Relaxed surfaces of VCu2Te2 (P-3m1)

Miller indices refer to the conventional cell with roughly a = 4.1 Å, c = 6.7 Å. A slab's termination, or an adsorbate's site, needn't be the most stable one. Unless it was free, the lattice is the bulk crystal's, which may come from another functional.

A (01-12) slab (20 Cu, 20 Te and 10 V atoms), relaxed in r2SCAN+rVV10 with the first 10 atoms held:
50
Lattice="4.1325 0 0 0 19.9095 0 0 0 25.2264" pbc="T T F"
Te 2.066 2.28 12.321
Cu 0 4.003 12.255
Te 2.066 12.235 12.321
Cu 0 13.958 12.255
V 0 0.338 12.613
V 0 10.293 12.613
Te 2.066 8.352 12.905
Te 2.066 18.306 12.905
Cu 0 6.628 12.972
Cu 0 16.583 12.972
Te 2.066 7.05 7.06
Te 2.066 17.004 7.06
Te 2.066 3.166 7.588
Te 2.066 13.121 7.588
V 0 5.152 7.77
V 0 15.106 7.77
Cu 0 7.895 8.249
Cu 0 17.85 8.249
Cu 0 2.623 9.067
Cu 0 12.578 9.067
Cu 2.066 1.384 9.566
Cu 2.066 11.339 9.566
Te 0 9.837 9.853
Te 0 19.792 9.853
V 2.066 7.685 10.09
V 2.066 17.64 10.09
Cu 2.066 3.854 10.211
Cu 2.066 13.809 10.211
Te 0 5.78 10.449
Te 0 15.734 10.449
Te 0 4.852 14.778
Te 0 14.807 14.778
Cu 2.066 6.778 15.015
Cu 2.066 16.733 15.015
V 2.066 2.947 15.136
V 2.066 12.901 15.136
Te 0 0.794 15.373
Te 0 10.749 15.373
Cu 2.066 9.248 15.661
Cu 2.066 19.203 15.661
Cu 0 8.009 16.159
Cu 0 17.963 16.159
Cu 0 2.736 16.977
Cu 0 12.691 16.977
V 0 5.48 17.457
V 0 15.435 17.457
Te 2.066 7.466 17.638
Te 2.066 17.421 17.638
Te 2.066 3.582 18.166
Te 2.066 13.537 18.166

A (10-11) slab (16 Cu, 16 Te and 8 V atoms), relaxed in r2SCAN+rVV10 with the first 14 atoms held:
40
Lattice="4.1325 0 0 0 15.5785 0 0 0 27.275" pbc="T T F"
Te 0 3.663 11.861
Te 2.066 11.453 11.861
Te 2.066 6.982 12.235
Te 0 14.771 12.235
Cu 0 1.461 13.408
Cu 2.066 9.25 13.408
V 2.066 4.501 13.637
V 0 12.29 13.637
Cu 0 7.54 13.867
Cu 2.066 15.329 13.867
Te 2.066 2.019 15.04
Te 0 9.808 15.04
Te 0 5.338 15.414
Te 2.066 13.127 15.414
Cu 2.066 3.41 8.076
Te 2.066 1.021 8.205
Te 2.066 5.803 8.316
Te 0 13.083 8.616
Te 0 8.832 8.854
Cu 0 2.741 9.403
V 0 0.003 9.611
V 0 6.301 10.135
Cu 2.066 9.529 10.165
Cu 0 11.062 10.224
Cu 2.066 4.203 10.371
V 2.066 13.704 10.372
Cu 0 8.714 11.524
Cu 2.066 8.076 15.751
V 0 3.086 16.903
Cu 0 12.588 16.904
Cu 2.066 5.728 17.051
Cu 0 7.261 17.11
V 2.066 10.489 17.14
V 2.066 1.209 17.664
Cu 2.066 14.049 17.872
Te 2.066 7.958 18.421
Te 2.066 3.707 18.659
Te 0 10.988 18.959
Te 0 0.191 19.071
Cu 0 13.381 19.199

A (01-11) slab (16 Cu, 16 Te and 8 V atoms, net moment 0.5 μB), relaxed in r2SCAN+rVV10 with the first 14 atoms held:
40
Lattice="4.1325 0 0 0 15.5785 0 0 0 27.275" pbc="T T F"
Te 0 3.578 11.632
Te 2.066 11.367 11.632
Cu 2.066 5.232 12.12
Cu 0 13.021 12.12
Cu 2.066 7.49 13.637
Cu 0 15.28 13.637
Te 2.066 1.355 14.125
Te 0 9.145 14.125
V 0 3.289 14.468
V 2.066 11.078 14.468
Te 2.066 5.222 14.811
Te 0 13.011 14.811
Cu 0 6.876 15.298
Cu 2.066 14.666 15.298
Te 0 5.95 7.512
Te 2.066 13.695 7.721
Te 2.066 2.005 8.337
V 2.066 7.809 8.307
V 0 15.432 8.319
Te 0 9.811 8.358
Cu 2.066 4.78 8.556
Cu 0 3.478 8.907
Cu 2.066 11.381 8.901
Cu 0 5.735 10.143
Cu 2.066 13.567 10.284
Te 2.066 7.482 10.994
Te 0 15.3 11.015
V 2.066 1.629 11.179
V 0 9.42 11.182
Cu 0 0.804 15.936
Cu 0 9.205 16.842
Cu 2.066 0.472 17.242
Cu 2.066 7.99 17.245
Te 2.066 10.666 17.245
Te 0 3.075 17.429
V 0 14.076 17.37
V 2.066 4.974 17.504
Te 0 6.8 18.18
Cu 0 0.757 18.544
Te 2.066 14.65 19.31
